Relaxed structures from a DFT study of butanal adsorbed on Si(100)-(2×1), with one OH and one H on each dimer, and every OH on the same side of the row

They can include metastable forms and reference structures, such as a clean host or a free molecule. Learned potentials proposed many of the starting structures, and made any amorphous part.

A slab (C4H32O5Si56), relaxed in r2SCAN+rVV10 with the first 32 atoms held:
97
Lattice="10.8715 0 0 0 10.8715 0 0 0 32" pbc="T T F"
H 0.806 0.806 5.006
H 6.239 0.804 5
H 1.912 1.912 5.006
H 7.35 1.914 5
H 3.524 3.524 5.006
H 8.957 3.522 5
H 4.63 4.63 5.006
H 10.068 4.632 5
H 0.804 6.239 5
H 6.242 6.242 5.006
H 7.348 7.348 5.006
H 1.914 7.35 5
H 3.522 8.957 5
H 8.959 8.959 5.006
H 4.632 10.068 5
H 10.066 10.066 5.006
Si 0 0 5.928
Si 5.436 0 5.928
Si 2.718 2.718 5.928
Si 8.154 2.718 5.928
Si 0 5.436 5.928
Si 5.436 5.436 5.928
Si 2.718 8.154 5.928
Si 8.154 8.154 5.928
Si 4.077 1.359 7.287
Si 9.513 1.359 7.287
Si 1.359 4.077 7.287
Si 6.795 4.077 7.287
Si 4.077 6.795 7.287
Si 9.513 6.795 7.287
Si 1.359 9.513 7.287
Si 6.795 9.513 7.287
Si 8.132 0.026 8.644
Si 5.46 2.707 8.645
Si 10.847 2.739 8.644
Si 8.167 5.409 8.643
Si 2.697 5.46 8.646
Si 0.031 8.136 8.642
Si 5.411 8.175 8.644
Si 2.735 10.843 8.642
Si 1.35 1.349 9.919
Si 4.087 4.093 9.93
Si 6.778 6.782 9.924
Si 9.526 9.522 9.916
Si 6.8 1.37 10.077
Si 9.504 4.073 10.078
Si 1.367 6.801 10.083
Si 4.069 9.505 10.08
Si 2.744 2.689 11.208
Si 8.187 8.12 11.197
Si 10.867 0.005 11.269
Si 5.421 5.453 11.292
Si 5.436 0.002 11.449
Si 8.153 2.721 11.498
Si 0.001 5.431 11.456
Si 2.728 8.145 11.505
Si 1.436 3.98 12.648
Si 6.881 9.42 12.624
Si 4.02 1.421 12.72
Si 9.447 6.848 12.719
Si 1.293 9.581 12.738
Si 9.575 1.296 12.777
Si 6.721 4.149 12.752
Si 4.128 6.729 12.824
Si 2.223 0.508 13.935
Si 0.528 2.241 13.949
Si 5.978 7.699 13.946
Si 10.363 8.646 13.929
Si 8.619 10.326 13.915
Si 4.924 3.214 13.95
Si 3.158 4.875 13.965
Si 7.652 5.948 13.952
H 2.607 0.148 15.335
H 5.282 2.825 15.348
H 10.702 8.266 15.335
H 8.035 5.601 15.355
O 7.962 10.591 15.437
O 0.139 2.749 15.483
O 2.497 5.096 15.466
O 5.687 8.33 15.469
H 6.26 9.084 15.666
H 0.707 3.462 15.806
H 8.468 0.276 16.036
H 3.131 5.43 16.138
H 2.803 8.178 16.183
O 4.545 5.892 17.007
H 0.82 9.265 17.239
C 2.631 8.07 17.26
H 2.11 7.118 17.393
C 4.88 6.902 17.591
H 2.271 10.175 17.648
H 4.532 8.959 17.819
C 1.768 9.214 17.775
H 5.928 7 17.936
C 3.976 8.028 17.965
H 1.548 9.091 18.838
H 3.845 7.947 19.056

A slab (C4H32O5Si56), relaxed in r2SCAN+rVV10 with the first 32 atoms held:
97
Lattice="10.8715 0 0 0 10.8715 0 0 0 32" pbc="T T F"
H 0.806 0.806 5.006
H 6.239 0.804 5
H 1.912 1.912 5.006
H 7.35 1.914 5
H 3.524 3.524 5.006
H 8.957 3.522 5
H 4.63 4.63 5.006
H 10.068 4.632 5
H 0.804 6.239 5
H 6.242 6.242 5.006
H 7.348 7.348 5.006
H 1.914 7.35 5
H 3.522 8.957 5
H 8.959 8.959 5.006
H 4.632 10.068 5
H 10.066 10.066 5.006
Si 0 0 5.928
Si 5.436 0 5.928
Si 2.718 2.718 5.928
Si 8.154 2.718 5.928
Si 0 5.436 5.928
Si 5.436 5.436 5.928
Si 2.718 8.154 5.928
Si 8.154 8.154 5.928
Si 4.077 1.359 7.287
Si 9.513 1.359 7.287
Si 1.359 4.077 7.287
Si 6.795 4.077 7.287
Si 4.077 6.795 7.287
Si 9.513 6.795 7.287
Si 1.359 9.513 7.287
Si 6.795 9.513 7.287
Si 8.133 0.025 8.643
Si 5.461 2.707 8.645
Si 10.847 2.739 8.644
Si 8.168 5.409 8.643
Si 2.697 5.46 8.646
Si 0.032 8.135 8.642
Si 5.412 8.175 8.644
Si 2.735 10.843 8.642
Si 1.351 1.349 9.919
Si 4.087 4.093 9.931
Si 6.779 6.781 9.924
Si 9.526 9.522 9.916
Si 6.801 1.37 10.077
Si 9.505 4.073 10.078
Si 1.368 6.801 10.083
Si 4.069 9.504 10.08
Si 2.744 2.689 11.209
Si 8.188 8.12 11.197
Si 10.867 0.004 11.268
Si 5.422 5.452 11.292
Si 5.436 0.002 11.449
Si 8.154 2.72 11.497
Si 0.002 5.431 11.457
Si 2.729 8.144 11.505
Si 1.437 3.98 12.649
Si 6.882 9.42 12.624
Si 4.021 1.419 12.72
Si 9.449 6.848 12.72
Si 1.294 9.581 12.738
Si 9.576 1.296 12.777
Si 6.722 4.148 12.751
Si 4.129 6.728 12.824
Si 2.223 0.507 13.936
Si 0.528 2.24 13.949
Si 4.926 3.212 13.949
Si 5.981 7.697 13.945
Si 10.365 8.647 13.931
Si 8.62 10.326 13.915
Si 3.161 4.873 13.964
Si 7.654 5.946 13.952
H 2.606 0.147 15.336
H 5.283 2.824 15.347
H 10.706 8.271 15.338
H 8.036 5.6 15.355
O 7.963 10.591 15.437
O 0.137 2.746 15.483
O 2.507 5.091 15.469
O 5.695 8.325 15.471
H 6.265 9.082 15.667
H 0.706 3.457 15.809
H 8.468 0.278 16.035
H 3.153 5.41 16.137
H 2.889 8.147 16.206
O 4.601 5.843 16.976
C 2.713 8.033 17.28
H 0.923 9.258 17.266
H 2.175 7.09 17.404
C 4.95 6.837 17.577
H 2.39 10.14 17.683
C 1.87 9.187 17.803
H 6.004 6.922 17.908
H 4.621 8.89 17.867
C 4.056 7.959 17.986
H 1.646 9.061 18.866
H 3.924 7.847 19.075

A slab (C4H32O5Si56), relaxed in r2SCAN+rVV10 with the first 32 atoms held:
97
Lattice="10.8715 0 0 0 10.8715 0 0 0 32" pbc="T T F"
H 0.806 0.806 5.006
H 6.239 0.804 5
H 1.912 1.912 5.006
H 7.35 1.914 5
H 3.524 3.524 5.006
H 8.957 3.522 5
H 4.63 4.63 5.006
H 10.068 4.632 5
H 0.804 6.239 5
H 6.242 6.242 5.006
H 7.348 7.348 5.006
H 1.914 7.35 5
H 3.522 8.957 5
H 8.959 8.959 5.006
H 4.632 10.068 5
H 10.066 10.066 5.006
Si 0 0 5.928
Si 5.436 0 5.928
Si 2.718 2.718 5.928
Si 8.154 2.718 5.928
Si 0 5.436 5.928
Si 5.436 5.436 5.928
Si 2.718 8.154 5.928
Si 8.154 8.154 5.928
Si 4.077 1.359 7.287
Si 9.513 1.359 7.287
Si 1.359 4.077 7.287
Si 6.795 4.077 7.287
Si 4.077 6.795 7.287
Si 9.513 6.795 7.287
Si 1.359 9.513 7.287
Si 6.795 9.513 7.287
Si 8.133 0.025 8.643
Si 5.462 2.704 8.643
Si 10.847 2.74 8.644
Si 8.167 5.411 8.646
Si 2.696 5.462 8.643
Si 0.028 8.137 8.643
Si 5.412 8.174 8.645
Si 2.736 10.841 8.642
Si 1.35 1.346 9.916
Si 4.087 4.091 9.922
Si 6.779 6.784 9.931
Si 9.522 9.521 9.92
Si 6.802 1.368 10.077
Si 9.505 4.074 10.079
Si 1.365 6.802 10.081
Si 4.072 9.505 10.082
Si 2.745 2.69 11.198
Si 8.182 8.126 11.212
Si 10.866 0.005 11.268
Si 5.42 5.444 11.287
Si 5.442 0 11.454
Si 8.155 2.72 11.497
Si 0.002 5.433 11.457
Si 2.727 8.143 11.502
Si 1.444 3.982 12.639
Si 4.025 1.427 12.709
Si 9.451 6.851 12.725
Si 6.878 9.424 12.653
Si 1.294 9.579 12.736
Si 9.577 1.297 12.776
Si 6.722 4.147 12.75
Si 4.124 6.72 12.815
Si 2.225 0.518 13.914
Si 0.53 2.248 13.942
Si 4.924 3.215 13.95
Si 5.963 7.686 13.948
Si 10.367 8.65 13.937
Si 8.626 10.335 13.932
Si 3.155 4.876 13.975
Si 7.654 5.947 13.951
H 2.618 0.177 15.313
H 5.284 2.816 15.345
H 10.716 8.279 15.344
H 8.032 5.593 15.353
O 0.156 2.745 15.482
O 2.457 5.075 15.454
O 5.587 8.248 15.475
O 7.999 10.617 15.458
H 2.792 8.068 15.714
H 0.714 3.468 15.8
H 6.202 8.918 15.8
H 8.518 0.306 16.042
H 2.854 5.665 16.144
C 3.135 7.948 16.765
H 1.323 9.851 16.882
H 3.853 9.918 16.927
O 3.289 6.837 17.231
C 3.282 9.21 17.536
H 2.492 1.013 17.74
C 1.891 9.807 17.817
C 1.989 0.327 18.424
H 3.819 9.015 18.466
H 1.345 9.133 18.483
H 0.999 0.734 18.634
H 2.554 0.309 19.358

A slab (C4H32O5Si56), relaxed in r2SCAN+rVV10 with the first 32 atoms held:
97
Lattice="10.8715 0 0 0 10.8715 0 0 0 32" pbc="T T F"
H 0.806 0.806 5.006
H 6.239 0.804 5
H 1.912 1.912 5.006
H 7.35 1.914 5
H 3.524 3.524 5.006
H 8.957 3.522 5
H 4.63 4.63 5.006
H 10.068 4.632 5
H 0.804 6.239 5
H 6.242 6.242 5.006
H 7.348 7.348 5.006
H 1.914 7.35 5
H 3.522 8.957 5
H 8.959 8.959 5.006
H 4.632 10.068 5
H 10.066 10.066 5.006
Si 0 0 5.928
Si 5.436 0 5.928
Si 2.718 2.718 5.928
Si 8.154 2.718 5.928
Si 0 5.436 5.928
Si 5.436 5.436 5.928
Si 2.718 8.154 5.928
Si 8.154 8.154 5.928
Si 4.077 1.359 7.287
Si 9.513 1.359 7.287
Si 1.359 4.077 7.287
Si 6.795 4.077 7.287
Si 4.077 6.795 7.287
Si 9.513 6.795 7.287
Si 1.359 9.513 7.287
Si 6.795 9.513 7.287
Si 8.133 0.026 8.644
Si 5.461 2.706 8.645
Si 10.847 2.739 8.644
Si 8.166 5.41 8.645
Si 2.696 5.462 8.645
Si 0.029 8.137 8.643
Si 5.41 8.175 8.643
Si 2.735 10.842 8.643
Si 1.349 1.348 9.919
Si 4.087 4.094 9.926
Si 6.775 6.783 9.926
Si 9.525 9.523 9.919
Si 6.803 1.371 10.078
Si 9.504 4.072 10.078
Si 1.365 6.802 10.082
Si 4.07 9.504 10.081
Si 2.743 2.692 11.202
Si 8.181 8.125 11.2
Si 10.868 0.005 11.273
Si 5.419 5.45 11.292
Si 5.44 0.002 11.449
Si 8.155 2.721 11.501
Si 0 5.431 11.456
Si 2.727 8.143 11.505
Si 1.439 3.981 12.645
Si 6.879 9.423 12.637
Si 4.024 1.426 12.709
Si 9.444 6.848 12.714
Si 1.297 9.579 12.741
Si 9.576 1.296 12.783
Si 6.722 4.152 12.753
Si 4.122 6.723 12.824
Si 2.232 0.515 13.926
Si 0.531 2.242 13.949
Si 4.926 3.214 13.949
Si 5.962 7.7 13.949
Si 10.363 8.642 13.924
Si 8.623 10.326 13.925
Si 3.156 4.87 13.975
Si 7.649 5.955 13.955
H 2.64 0.174 15.325
H 5.283 2.818 15.345
H 10.695 8.248 15.325
H 8.037 5.603 15.354
O 0.156 2.747 15.487
O 2.475 5.066 15.469
O 5.611 8.314 15.463
O 7.984 10.589 15.452
H 6.21 9.026 15.726
H 0.727 3.459 15.805
H 8.513 0.244 16.059
H 2.861 8.693 16.071
H 3.035 5.448 16.188
H 1.821 7.448 16.766
H 0.884 10.358 16.752
C 2.608 8.168 17.003
O 4.028 6.245 17.287
C 3.835 7.435 17.434
H 0.035 9.104 17.657
C 0.834 9.846 17.715
H 4.598 8.043 17.958
C 2.163 9.188 18.057
H 2.941 9.951 18.165
H 0.559 10.583 18.472
H 2.082 8.69 19.029

A slab (C4H32O5Si56), relaxed in r2SCAN+rVV10 with the first 32 atoms held:
97
Lattice="10.8715 0 0 0 10.8715 0 0 0 32" pbc="T T F"
H 0.806 0.806 5.006
H 6.239 0.804 5
H 1.912 1.912 5.006
H 7.35 1.914 5
H 3.524 3.524 5.006
H 8.957 3.522 5
H 4.63 4.63 5.006
H 10.068 4.632 5
H 0.804 6.239 5
H 6.242 6.242 5.006
H 7.348 7.348 5.006
H 1.914 7.35 5
H 3.522 8.957 5
H 8.959 8.959 5.006
H 4.632 10.068 5
H 10.066 10.066 5.006
Si 0 0 5.928
Si 5.436 0 5.928
Si 2.718 2.718 5.928
Si 8.154 2.718 5.928
Si 0 5.436 5.928
Si 5.436 5.436 5.928
Si 2.718 8.154 5.928
Si 8.154 8.154 5.928
Si 4.077 1.359 7.287
Si 9.513 1.359 7.287
Si 1.359 4.077 7.287
Si 6.795 4.077 7.287
Si 4.077 6.795 7.287
Si 9.513 6.795 7.287
Si 1.359 9.513 7.287
Si 6.795 9.513 7.287
Si 8.155 0.012 8.641
Si 5.437 2.705 8.634
Si 10.847 2.743 8.645
Si 2.698 5.45 8.649
Si 8.177 5.417 8.642
Si 5.413 8.176 8.642
Si 2.739 10.85 8.645
Si 0.02 8.137 8.651
Si 1.356 1.361 9.924
Si 6.796 6.797 9.921
Si 6.791 1.359 10.015
Si 4.058 4.062 9.952
Si 9.541 9.529 9.963
Si 9.514 4.083 10.079
Si 1.356 6.787 10.072
Si 4.073 9.508 10.077
Si 5.437 5.432 11.241
Si 8.171 8.142 11.245
Si 0.036 0.034 11.303
Si 2.703 2.678 11.285
Si 8.104 2.722 11.415
Si 5.479 10.87 11.422
Si 0.018 5.427 11.488
Si 2.704 8.146 11.471
Si 9.482 1.305 12.677
Si 4.082 1.404 12.691
Si 6.734 4.152 12.719
Si 4.135 6.716 12.717
Si 9.461 6.863 12.736
Si 6.855 9.428 12.711
Si 1.427 3.983 12.767
Si 1.324 9.583 12.771
Si 4.956 3.215 13.931
Si 7.654 5.945 13.931
Si 5.929 7.634 13.932
Si 10.366 8.672 13.949
Si 8.627 10.364 13.936
Si 10.851 2.598 14.043
Si 3.23 4.923 13.959
Si 2.801 0.017 14.071
H 3.75 9.956 14.753
O 9.865 3.572 14.945
O 0.635 1.46 15.029
H 5.323 2.839 15.333
C 1.965 1.106 15.419
H 10.269 4.313 15.407
H 7.969 5.617 15.353
H 10.692 8.306 15.363
H 2.562 2.025 15.516
O 2.739 5.331 15.499
O 5.443 7.983 15.49
O 8.106 10.736 15.475
H 8.686 0.447 15.976
H 3.304 5.96 15.96
H 5.984 8.628 15.957
H 1.351 10.346 16.668
C 1.896 0.42 16.776
H 2.918 0.162 17.074
H 1.936 3.257 17.259
H 0.204 1.482 17.572
C 1.24 1.276 17.859
C 1.967 2.589 18.123
H 3.019 2.414 18.364
H 1.195 0.688 18.781
H 1.518 3.123 18.962

A slab (C4H32O5Si56), relaxed in r2SCAN+rVV10 with the first 32 atoms held:
97
Lattice="10.8715 0 0 0 10.8715 0 0 0 32" pbc="T T F"
H 0.806 0.806 5.006
H 6.239 0.804 5
H 1.912 1.912 5.006
H 7.35 1.914 5
H 3.524 3.524 5.006
H 8.957 3.522 5
H 4.63 4.63 5.006
H 10.068 4.632 5
H 0.804 6.239 5
H 6.242 6.242 5.006
H 7.348 7.348 5.006
H 1.914 7.35 5
H 3.522 8.957 5
H 8.959 8.959 5.006
H 4.632 10.068 5
H 10.066 10.066 5.006
Si 0 0 5.928
Si 5.436 0 5.928
Si 2.718 2.718 5.928
Si 8.154 2.718 5.928
Si 0 5.436 5.928
Si 5.436 5.436 5.928
Si 2.718 8.154 5.928
Si 8.154 8.154 5.928
Si 4.077 1.359 7.287
Si 9.513 1.359 7.287
Si 1.359 4.077 7.287
Si 6.795 4.077 7.287
Si 4.077 6.795 7.287
Si 9.513 6.795 7.287
Si 1.359 9.513 7.287
Si 6.795 9.513 7.287
Si 8.155 0.013 8.641
Si 5.437 2.705 8.635
Si 10.848 2.741 8.645
Si 8.178 5.415 8.642
Si 2.697 5.452 8.649
Si 5.41 8.177 8.64
Si 2.738 10.851 8.646
Si 0.019 8.138 8.651
Si 1.355 1.361 9.927
Si 6.793 6.796 9.914
Si 6.794 1.361 10.018
Si 4.056 4.062 9.952
Si 9.541 9.529 9.962
Si 9.516 4.08 10.079
Si 1.356 6.791 10.074
Si 4.073 9.51 10.077
Si 5.44 5.43 11.236
Si 8.163 8.143 11.237
Si 0.039 0.026 11.305
Si 2.699 2.683 11.288
Si 5.478 0 11.421
Si 8.112 2.719 11.422
Si 0.017 5.426 11.484
Si 2.703 8.153 11.475
Si 9.493 1.295 12.683
Si 4.08 1.406 12.687
Si 6.737 4.153 12.718
Si 4.138 6.718 12.707
Si 9.452 6.861 12.718
Si 6.854 9.429 12.709
Si 1.423 3.989 12.774
Si 1.322 9.584 12.788
Si 4.957 3.218 13.925
Si 7.652 5.949 13.927
Si 5.925 7.635 13.928
Si 10.356 8.655 13.943
Si 8.627 10.358 13.939
Si 3.233 4.931 13.956
Si 2.784 0.05 14.084
Si 10.84 2.612 14.052
H 3.734 9.999 14.78
O 9.798 3.581 14.892
O 0.645 1.552 15.113
H 5.323 2.841 15.326
H 10.658 8.241 15.346
C 2.005 1.221 15.414
H 2.601 2.147 15.393
H 10.174 4.301 15.408
H 7.969 5.631 15.351
O 2.76 5.356 15.496
O 5.428 7.982 15.484
O 8.107 10.738 15.477
H 3.329 5.994 15.939
H 8.649 0.505 15.951
H 5.968 8.622 15.959
H 1.722 9.468 16.335
H 0.269 10.371 16.708
C 2.07 0.659 16.827
C 1.31 10.226 17.012
H 3.125 0.517 17.086
H 1.674 1.418 17.514
C 1.367 9.713 18.443
H 0.814 8.778 18.552
H 2.398 9.53 18.753
H 0.937 10.438 19.137

A slab (C4H32O5Si56), relaxed in r2SCAN+rVV10 with the first 32 atoms held:
97
Lattice="10.8715 0 0 0 10.8715 0 0 0 32" pbc="T T F"
H 0.806 0.806 5.006
H 6.239 0.804 5
H 1.912 1.912 5.006
H 7.35 1.914 5
H 3.524 3.524 5.006
H 8.957 3.522 5
H 4.63 4.63 5.006
H 10.068 4.632 5
H 0.804 6.239 5
H 6.242 6.242 5.006
H 7.348 7.348 5.006
H 1.914 7.35 5
H 3.522 8.957 5
H 8.959 8.959 5.006
H 4.632 10.068 5
H 10.066 10.066 5.006
Si 0 0 5.928
Si 5.436 0 5.928
Si 2.718 2.718 5.928
Si 8.154 2.718 5.928
Si 0 5.436 5.928
Si 5.436 5.436 5.928
Si 2.718 8.154 5.928
Si 8.154 8.154 5.928
Si 4.077 1.359 7.287
Si 9.513 1.359 7.287
Si 1.359 4.077 7.287
Si 6.795 4.077 7.287
Si 4.077 6.795 7.287
Si 9.513 6.795 7.287
Si 1.359 9.513 7.287
Si 6.795 9.513 7.287
Si 8.13 0.023 8.642
Si 0.001 2.73 8.642
Si 5.456 2.697 8.645
Si 8.154 5.423 8.634
Si 2.694 5.461 8.645
Si 0.023 8.135 8.642
Si 5.416 8.167 8.648
Si 2.737 10.856 8.652
Si 4.073 4.079 9.924
Si 9.514 9.516 9.92
Si 1.389 1.377 9.965
Si 9.506 4.076 10.015
Si 6.776 6.78 9.952
Si 6.791 1.355 10.077
Si 1.36 6.801 10.079
Si 4.074 9.504 10.071
Si 8.155 8.151 11.239
Si 0.017 10.861 11.245
Si 2.754 2.754 11.307
Si 5.42 5.397 11.285
Si 8.194 2.717 11.425
Si 10.819 5.44 11.413
Si 2.735 8.144 11.488
Si 5.421 10.863 11.469
Si 9.573 1.274 12.712
Si 1.324 4.027 12.677
Si 6.797 4.125 12.696
Si 9.451 6.87 12.717
Si 6.854 9.435 12.715
Si 1.307 9.582 12.735
Si 4.045 1.429 12.772
Si 4.145 6.7 12.767
Si 2.213 0.519 13.947
Si 0.474 2.211 13.935
Si 7.674 5.937 13.933
Si 10.373 8.661 13.93
Si 8.648 10.35 13.933
Si 2.702 5.31 14.041
Si 5.947 7.644 13.959
Si 5.528 2.725 14.074
H 6.489 1.794 14.741
O 3.346 4.129 14.985
O 1.748 6.286 14.974
H 8.042 5.562 15.333
H 2.535 0.15 15.361
C 4.657 3.769 15.434
H 2.162 7.043 15.399
H 10.69 8.33 15.351
O 10.827 2.581 15.476
O 5.458 8.062 15.496
O 8.163 10.697 15.492
H 5.242 4.687 15.606
H 6.02 8.7 15.947
H 8.705 0.468 15.96
H 0.533 3.168 15.974
H 3.934 2.111 16.587
C 4.519 3.025 16.754
H 5.516 2.704 17.074
H 2.892 4.213 17.498
C 3.868 3.864 17.848
H 4.473 4.763 18.013
H 3.09 2.206 19.008
C 3.711 3.094 19.152
H 4.68 2.76 19.531
H 3.244 3.705 19.925
